Relaxed structures: amorphous Si82Al18 oxynitride with 42% N

A learned potential made each cell by melting and quenching, and DFT then relaxed it at 0 K.

A cell of the glass, with its volume free (Al7N25O35Si31), relaxed in r2SCAN+rVV10:
98
Lattice="10.6853 0 0 0 10.6853 0 0 0 10.6853" pbc="T T T"
Si 2.786 0.201 0.026
N 4.553 0.182 0.054
N 9.285 0.394 0.15
Si 0.591 8.591 0.132
N 0.432 6.859 0.453
N 5.273 7.503 0.547
Si 6.957 8.065 0.477
Si 1.945 6.176 0.851
O 4.565 4.978 1.009
N 8.094 6.854 1.024
O 8.197 2.547 1.161
Si 7.766 5.113 1.161
O 2.038 0.658 1.368
N 6.859 9.701 1.368
Si 9.3 1.38 1.552
Si 9.827 6.507 1.562
Si 5.207 10.482 1.568
O 2.784 7.331 1.674
O 0.335 9.165 1.682
O 1.926 4.851 1.756
N 9.363 4.868 1.75
N 10.641 2.347 1.987
Si 4.304 7.801 1.995
O 6.7 4.725 2.347
Si 1.295 1.432 2.547
Si 5.149 5.147 2.503
N 4.226 9.438 2.523
O 5.941 0.88 2.587
N 8.789 0.455 2.878
Si 9.898 3.703 2.866
Si 7.22 10.544 2.948
O 10.497 7.012 2.983
N 4.929 6.705 3.169
Si 0.497 8.493 3.201
O 2.492 2.272 3.253
Al 2.23 4.049 3.27
O 4.178 4.262 3.514
O 0.692 0.548 3.746
O 0.444 4.269 3.796
O 1.999 8.665 3.845
O 8.823 3.229 3.981
Si 9.874 0.051 4.208
O 10.097 9.137 4.222
Si 3.467 9.408 4.175
O 7 9.718 4.269
Si 4.951 6.93 4.892
N 3.298 0.136 5.113
Al 3.064 1.962 5.16
N 2.379 3.771 5.241
N 4.507 8.52 5.193
Si 3.978 4.249 5.265
Al 8.869 2.483 5.538
N 9.368 0.748 5.603
Al 0.72 4.396 5.566
N 6.504 6.91 5.552
Al 6.379 8.766 5.594
O 4.144 5.766 5.696
N 4.761 2.859 5.759
O 8.759 5.579 6.057
O 0.632 5.961 6.246
O 7.308 1.954 6.487
O 10.149 3.358 6.525
Si 7.266 5.884 6.603
Al 8.036 0.264 6.693
Si 3.118 10.575 6.787
O 2.446 1.504 6.942
Si 5.946 2.84 6.949
O 7.251 9.43 6.93
Si 9.934 6.283 6.99
O 9.508 7.791 7.188
N 6.612 4.377 7.302
O 1.98 9.562 7.369
O 4.387 10.624 7.845
Si 10.194 3.691 8.203
O 7.405 6.466 8.203
O 8.742 0.033 8.307
Si 1.77 1.891 8.418
O 5.408 2.23 8.4
O 9.914 5.265 8.352
Al 8.715 8.768 8.399
O 1.097 3.359 8.476
N 0.586 0.723 8.68
Si 1.073 9.725 8.736
Si 6.665 5.138 8.85
Si 4.561 1.013 9.119
N 9.206 2.603 9.13
Si 9.728 0.934 9.247
O 5.166 5.617 9.182
N 10.418 8.881 9.353
N 2.957 1.497 9.535
N 7.502 8.938 9.801
O 6.987 1.235 10.081
Si 7.849 2.709 10.249
O 2.869 6.131 10.178
N 2.011 9.461 10.186
N 7.312 4.354 10.266
Si 4.456 6.109 10.509
Si 7.672 10.443 10.553

A cell of the glass, with its volume free (Al7N25O35Si31), relaxed in r2SCAN+rVV10:
98
Lattice="10.7285 0 0 0 10.7285 0 0 0 10.7285" pbc="T T T"
Si 4.945 5.21 0.041
Si 8.824 8.155 0.194
Si 0.302 4.499 0.288
N 7.906 2.008 0.358
N 1.541 3.36 0.632
O 9.085 9.825 0.64
N 2.249 6.903 0.753
Si 0.041 10.008 0.92
Si 7.073 3.319 1.045
Si 0.554 7.149 0.96
Si 5.014 9.963 1.13
O 6.557 10.185 1.166
Al 7.946 0.45 1.354
N 10.564 5.646 1.497
O 8.369 7.209 1.451
O 4.582 5.421 1.618
Al 1.687 1.925 1.707
N 0.429 0.576 1.906
N 7.948 4.482 1.933
O 4.583 8.483 1.932
N 0.186 8.551 1.933
Al 3.573 6.933 1.978
Si 8.963 5.817 2.167
O 4.268 0.028 2.406
O 6.245 2.847 2.416
O 8.309 0.746 3.008
O 2.333 8.938 2.975
Si 3.829 9.413 3.217
Si 7.196 3.836 3.392
Al 4.54 4.918 3.37
N 2.079 1.642 3.452
Si 0.831 8.669 3.58
Si 0.653 0.757 3.656
N 3.642 6.439 3.682
O 8.962 5.919 3.781
O 3.838 3.492 3.904
N 6.186 4.998 4.137
Si 8.723 1.514 4.36
O 10.344 1.712 4.415
N 8.275 3.145 4.477
O 0.585 7.351 4.465
Si 3.131 2.273 4.593
N 0.596 10.039 4.642
O 4.131 8.887 4.689
Al 9.236 4.7 5.038
O 4.153 1.064 5.08
Si 3.913 7.244 5.078
O 0.175 4.957 5.524
Si 6.61 5.845 5.475
O 8.371 0.464 5.582
Si 0.907 6.361 5.767
N 5.574 7.16 5.833
O 2.459 2.658 6.041
N 2.62 6.781 6.111
N 7.932 5.273 6.305
Si 0.686 10.135 6.422
Si 4.814 0.811 6.524
O 5.395 10.039 6.519
O 7.638 8.826 6.649
Si 6.041 8.592 6.723
O 6.011 1.911 6.76
O 1.942 9.208 6.925
Si 8.438 10.257 6.903
N 0.995 0.825 7.393
N 0.463 6.974 7.383
Si 2.291 1.89 7.455
Si 2.035 7.672 7.454
N 10.001 9.88 7.46
N 3.72 0.98 7.858
Si 7.905 4.821 7.952
O 7.693 0.381 8.077
Si 6.876 1.797 8.135
O 5.56 8.234 8.268
N 7.948 3.126 8.444
O 6.571 5.546 8.518
O 2.018 2.958 8.635
O 9.129 5.642 8.649
Si 0.002 0.213 8.683
Si 10.498 6.465 8.876
N 2.826 7.454 8.908
Al 6.557 7.089 9.218
O 9.896 1.408 9.338
O 5.813 1.507 9.345
Si 4.333 0.862 9.475
Al 4.248 8.371 9.493
N 0.912 5.414 9.654
Si 8.895 2.56 9.824
O 7.713 8.167 9.797
N 3.541 4.783 9.941
Si 2.427 6.142 9.936
Si 2.67 3.29 10.076
O 0.622 10.245 10.089
N 10.312 7.588 10.251
N 4.325 10.037 10.293
O 9.718 3.78 10.446
O 5.188 6.857 10.363
O 3.503 1.9 10.492
O 6.098 4.098 10.702

A cell of the glass, with its volume free (Al7N27O36Si33), relaxed in r2SCAN+rVV10:
103
Lattice="10.7981 0 0 0 10.7981 0 0 0 10.7981" pbc="T T T"
N 5.373 6.116 0.141
Si 4.64 10.216 0.217
O 10.611 0.864 0.289
O 7.264 2.744 0.309
Si 8.314 3.923 0.314
O 9.487 9.182 0.272
Si 9.278 10.771 0.28
Si 3.134 1.891 0.44
N 1.625 2.789 0.443
Al 4.061 4.857 0.443
N 6.073 0.247 0.49
N 5.025 8.57 0.466
Si 0.008 2.414 0.802
O 4.35 2.993 0.938
Si 9.122 7.703 0.882
O 7.558 7.554 1.212
N 3.491 0.445 1.343
Si 5.916 7.315 1.292
O 8.446 0.345 1.572
O 8.433 4.493 1.859
Si 6.876 0.257 1.984
O 3.432 5.077 2.097
O 10.084 7.323 2.123
O 10.188 2.585 2.331
Al 5.153 2.63 2.545
N 5.413 6.843 2.817
N 6.542 1.584 2.907
O 6.685 9.68 2.928
Si 9.346 3.8 3.027
O 1.451 0.405 3.139
Si 3.101 0.627 3.102
Si 4.573 5.393 3.129
O 5.703 4.167 3.247
O 9.913 9.589 3.265
Si 10.571 8.093 3.422
O 10.461 4.779 3.619
O 1.347 8.468 3.564
N 3.839 2.019 3.779
Si 1.532 9.96 4.243
O 8.427 3.372 4.44
Si 5.866 6.798 4.442
N 3.233 10.258 4.448
O 1.995 5.789 4.498
Al 6.729 1.343 4.645
Si 6.665 9.426 4.555
O 8.669 0.749 4.738
N 7.382 6.098 4.707
Si 9.483 10.107 4.741
Si 0.33 5.699 4.757
O 4.655 5.678 4.818
N 10.134 7.119 4.818
Al 6.822 4.338 5.042
O 5.696 8.232 5.078
N 8.234 8.962 5.082
N 5.926 10.7 5.334
Si 8.466 7.258 5.374
Si 4.078 2.375 5.451
N 0.282 10.137 5.486
Al 9.207 2.193 5.659
N 5.825 2.727 5.651
O 0.056 2.441 5.801
Si 4.33 10.337 5.767
Si 2.371 5.02 5.931
N 2.775 3.321 6.049
N 0.632 4.967 6.234
O 4.046 1.067 6.681
Si 1.321 2.582 6.791
O 3.987 9.239 6.827
O 7.876 7.2 6.93
N 8.134 1.781 7.133
N 7.064 4.294 7.142
Si 0.695 10.475 7.148
O 1.604 1.035 7.204
O 3.044 5.786 7.171
Si 6.623 2.629 7.27
O 10.052 0.018 7.811
O 7.573 9.86 7.796
Si 0.289 4.969 7.854
Si 8.515 0.371 8.031
O 1.49 9.377 7.98
Si 7.742 8.283 8.141
N 9.515 5.473 8.173
N 0.983 3.452 8.289
Si 7.97 4.963 8.322
Al 3.192 9.135 8.352
Si 4.276 1.126 8.546
N 5.842 1.838 8.563
N 0.931 6.361 8.702
O 9.29 8.148 8.694
Si 2.663 6.17 8.752
O 6.476 7.754 9.002
Si 10.143 6.817 9.109
N 3.589 7.518 9.095
N 4.151 10.407 9.344
N 3.186 2.04 9.484
Si 2.092 3.377 9.604
O 8.38 0.583 9.711
N 2.94 4.839 9.794
O 7.699 4.862 9.894
Si 5.059 7.461 9.9
Al 6.74 1.445 10.147
O 9.695 6.605 10.641
O 9.821 3.406 10.71

A cell of the glass, with its volume free (Al7N25O35Si31), relaxed in r2SCAN+rVV10:
98
Lattice="10.5505 0 0 0 10.5505 0 0 0 10.5505" pbc="T T T"
O 6.93 1.756 0.08
N 4.574 2.005 0.066
Si 3.691 3.399 0.281
Si 8.487 4.797 0.348
N 6.408 7.109 0.349
O 0.809 9.934 0.341
O 9.315 0.759 0.399
Si 0.228 6.765 0.484
Si 0.38 0.918 0.578
N 1.734 5.81 0.603
O 6.893 4.548 0.729
N 9.1 3.254 0.788
N 9.179 6.232 0.871
Al 8.044 7.773 1.002
Si 5.892 5.748 1.194
N 4.342 4.818 1.331
Al 5.723 1.405 1.406
N 2.59 3.191 1.599
O 0.288 7.868 1.686
O 6.366 10.423 1.765
Si 2.515 4.921 1.926
N 0.455 1.681 2.103
Si 9.785 2.938 2.327
Si 2.019 1.986 2.714
O 10.278 4.394 2.728
O 3 0.636 2.831
O 2.501 8.527 2.802
N 6.145 5.713 2.919
N 7.339 8.193 2.921
Al 5.164 4.186 2.978
N 5.848 2.305 3.083
Si 0.89 8.351 3.067
Si 6.478 9.661 3.163
O 8.641 2.442 3.449
N 2.199 5.27 3.544
O 4.9 9.385 3.603
Si 3.307 9.72 3.571
Si 6.642 6.973 3.841
Al 0.394 5.431 3.929
O 0.35 9.587 3.934
Si 7.287 1.867 4.057
O 1.887 2.623 4.198
O 0.293 7.188 4.18
N 7.183 0.186 4.374
N 4.219 3.803 4.438
Si 4.943 2.353 4.663
Si 2.58 4.047 4.73
O 2.756 9.601 5.089
O 0.13 4.423 5.282
O 4.128 1.205 5.418
O 6.441 2.608 5.436
Al 0.028 8.629 5.419
N 6.416 6.965 5.494
N 8.884 8.938 5.907
Si 7.947 10.302 5.875
O 3.814 7.378 6.157
O 8.469 1.221 6.356
Si 2.902 8.701 6.444
N 2.361 4.16 6.474
Si 5.119 6.522 6.596
Al 7.603 7.87 6.632
Si 0.675 4.151 6.771
N 1.267 8.214 6.78
Si 3.451 0.95 6.915
N 8.274 4.018 6.864
N 4.953 4.876 6.916
O 6.74 9.528 6.947
Al 6.467 3.834 6.978
O 1.876 0.835 7.221
Si 8.936 2.504 7.294
N 3.935 9.882 7.347
N 0.067 2.628 7.414
Si 3.639 3.997 7.64
O 3.921 2.341 7.667
N 0.068 5.52 7.655
O 8.243 6.73 7.701
Si 8.921 5.303 7.855
Si 0.91 7.02 7.991
O 5.645 7.23 8.018
Si 5.495 9.895 8.022
O 5.907 0.862 8.329
Si 0.694 1.226 8.266
O 2.388 6.428 8.344
O 10.382 10.361 8.532
O 6.162 3.364 8.631
O 8.538 1.974 8.78
O 8.598 4.721 9.311
Si 5.78 2.051 9.402
N 3.338 4.288 9.371
N 0.347 7.657 9.501
O 5.553 9.195 9.477
Si 5.424 7.587 9.635
O 1.038 1.712 9.815
Si 2.845 5.903 9.791
Si 10.267 9.247 9.807
O 3.993 7.004 10.122
Si 8.522 2.003 10.369
O 8.808 8.906 10.45

A cell of the glass, with its volume free (Al7N25O35Si31), relaxed in r2SCAN+rVV10:
98
Lattice="10.71 0 0 0 10.71 0 0 0 10.71" pbc="T T T"
Si 8.52 7.838 0.219
O 2.265 2.652 0.563
Si 10.238 5.114 0.601
N 8.929 6.275 0.638
N 2.037 7.782 0.642
N 9.317 1.044 0.726
Si 3.705 1.832 0.807
N 9.255 3.782 0.814
N 6.178 5.07 0.799
O 6.979 7.663 0.973
O 9.284 9.015 1.024
O 3.362 5.126 1.094
O 1.049 10.292 1.306
Si 7.399 6.013 1.388
O 4.716 2.884 1.52
Al 2.081 6.169 1.474
Si 4.755 4.487 1.565
O 0.524 5.474 1.802
Si 1.6 8.885 1.884
O 3.518 0.748 2.044
Si 9.072 1.379 2.326
Al 8.609 3.753 2.52
Si 9.572 9.146 2.63
O 7.762 2.249 2.707
N 2.991 8.959 2.944
O 10.116 2.82 3.038
N 0.332 8.37 3.017
N 7.743 5.382 3.085
N 9.579 0.075 3.218
N 4.777 4.918 3.244
O 8.41 8.186 3.318
O 2.559 6.28 3.379
Si 3.166 10.613 3.398
O 1.969 3.583 3.595
O 1.646 0.218 3.934
Si 3.129 4.744 3.884
Si 2.984 7.764 4.145
Si 0.503 3.117 4.244
Si 6.17 5.235 4.21
Si 8.33 6.803 4.186
Si 0.114 0.252 4.468
O 4.152 0.02 4.68
O 4.413 7.614 4.838
Si 0.18 8.17 4.763
N 6.793 6.714 4.906
O 0.213 1.759 5.128
O 10.67 4.342 5.126
N 9.779 6.806 5.125
N 6.53 9.495 5.295
N 10.123 9.624 5.31
N 1.8 7.936 5.357
O 6.207 1.398 5.467
N 5.881 4.223 5.504
O 3.202 4.632 5.48
Si 5.839 7.973 5.568
Si 5.386 0.033 5.79
Al 8.306 9.798 5.761
Si 10.398 5.526 6.206
Si 6.272 2.764 6.32
Si 4.47 4.418 6.476
O 7.772 2.934 6.777
Si 1.757 7.602 7.059
O 5.496 7.891 7.146
N 1.061 6.055 7.152
N 4.808 2.957 7.317
O 4.91 10.703 7.337
O 4.283 5.671 7.432
O 0.548 8.693 7.386
O 8.217 10.05 7.422
N 9.573 5.093 7.64
Al 8.244 3.922 8.114
Si 4.494 7.098 8.159
N 2.911 7.792 8.329
Si 0.141 5.743 8.589
O 2.464 3.162 8.682
O 7.025 4.905 8.834
Si 4.101 2.859 8.883
Si 0.133 8.815 8.906
Si 8.029 9.703 8.952
O 8.547 2.585 9.181
Al 4.985 10.674 9.153
O 10.684 7.249 9.382
O 8.283 8.092 9.361
O 9.766 10.003 9.371
N 5.286 6.869 9.622
O 1.381 9.623 9.616
O 4.625 4.174 9.69
Si 5.822 5.266 9.79
N 6.637 10.012 9.762
N 4.272 1.507 9.905
O 0.279 1.998 9.914
Si 1.463 3.191 9.95
N 0.585 4.736 9.935
Si 2.726 8.59 9.951
N 4.141 9.383 10.216
Al 5.712 8.489 10.41
Si 9.362 2.439 10.504
Al 0.109 0.207 10.685

A cell of the glass, with its volume free (Al7N27O36Si33), relaxed in r2SCAN+rVV10:
103
Lattice="10.8001 0 0 0 10.8001 0 0 0 10.8001" pbc="T T T"
Si 0.585 0.852 0.007
O 7.073 3.927 0.176
Al 3.224 5.564 0.544
Si 3.294 0.016 0.616
O 0.423 5.14 0.625
O 3.532 1.587 0.665
N 9.648 0.986 0.761
O 8.184 8.18 0.814
N 0.977 2.248 0.933
Si 10.156 2.8 0.877
Si 9.776 8.342 0.912
O 3.211 3.964 0.971
O 7.163 1.605 1.088
N 6.638 6.196 1.398
Si 2.572 2.608 1.458
Si 7.381 3.122 1.543
N 5.628 8.874 1.5
Si 6.939 7.82 1.777
N 2.428 6.331 1.94
N 9.064 3.459 2.014
Si 0.764 5.912 2.032
N 10.615 7.305 2.06
N 10.061 9.567 2.089
O 3.459 10.295 2.124
Si 9.562 0.309 2.453
O 6.471 3.544 2.768
Si 4.628 9.4 2.81
Al 6.317 5.253 2.931
O 2.543 2.278 3.03
O 0.007 0.93 3.334
Si 10.682 8.532 3.314
N 0.241 4.932 3.396
Si 3.336 6.61 3.359
N 7.322 8.185 3.401
N 8.202 0.336 3.456
Si 9.443 4.203 3.519
N 4.666 5.56 3.688
N 3.74 8.246 3.674
O 5.6 10.228 3.837
N 8.109 5.422 4.025
Si 7.18 9.861 4.037
N 1.078 9.393 4.291
Si 8.176 7.158 4.43
N 2.001 6.714 4.538
Si 2.782 2.415 4.628
O 9.642 7.985 4.578
Si 0.634 0.282 4.723
N 4.497 2.544 4.842
N 9.445 3.054 4.76
Si 4.403 4.314 4.833
Si 1.301 5.18 4.769
Si 2.402 8.377 4.784
Al 8.635 1.368 4.977
N 2.643 4.146 4.966
N 1.712 1.367 5.496
O 10.002 0.071 5.615
O 7.649 9.623 5.573
N 5.924 4.326 5.823
Si 7.387 5.198 5.784
O 7.146 1.727 5.861
O 7.436 6.849 5.877
Si 5.776 2.566 5.985
O 0.309 4.858 6.102
Al 9.239 9.263 6.223
Si 9.827 3.709 6.271
O 2.946 8.68 6.276
O 8.517 4.574 6.763
O 10.068 7.972 7.185
N 10.332 2.545 7.329
Al 1.465 1.906 7.404
O 5.004 2.189 7.41
O 2.259 6.376 7.397
Si 3.176 7.651 7.532
Al 1.353 4.972 7.728
O 4.716 7.105 7.664
Si 4.465 0.77 7.906
O 2.08 3.436 7.9
O 5.702 10.58 7.922
O 8.819 9.795 7.999
N 2.84 0.561 8.124
O 0.666 9.776 8.263
Si 10.139 8.875 8.523
Al 7.382 10.706 8.503
Si 9.707 2.23 8.847
O 0.135 5.528 8.826
O 2.895 8.608 8.837
Si 2.111 10.025 8.944
N 8.228 1.469 9.106
Si 5.239 6.807 9.169
O 0.217 1.233 9.268
O 6.499 5.803 9.33
O 5.821 8.187 9.727
O 4.005 6.239 10.04
N 9.819 3.396 10.118
Si 10.188 5.043 10.119
O 10.202 8.497 10.127
N 7.172 10.3 10.305
O 4.42 10.29 10.394
O 8.849 5.878 10.503
N 1.794 10.461 10.643
Si 7.987 0.886 10.695
Si 7.267 5.51 10.738
Si 5.791 9.459 10.693
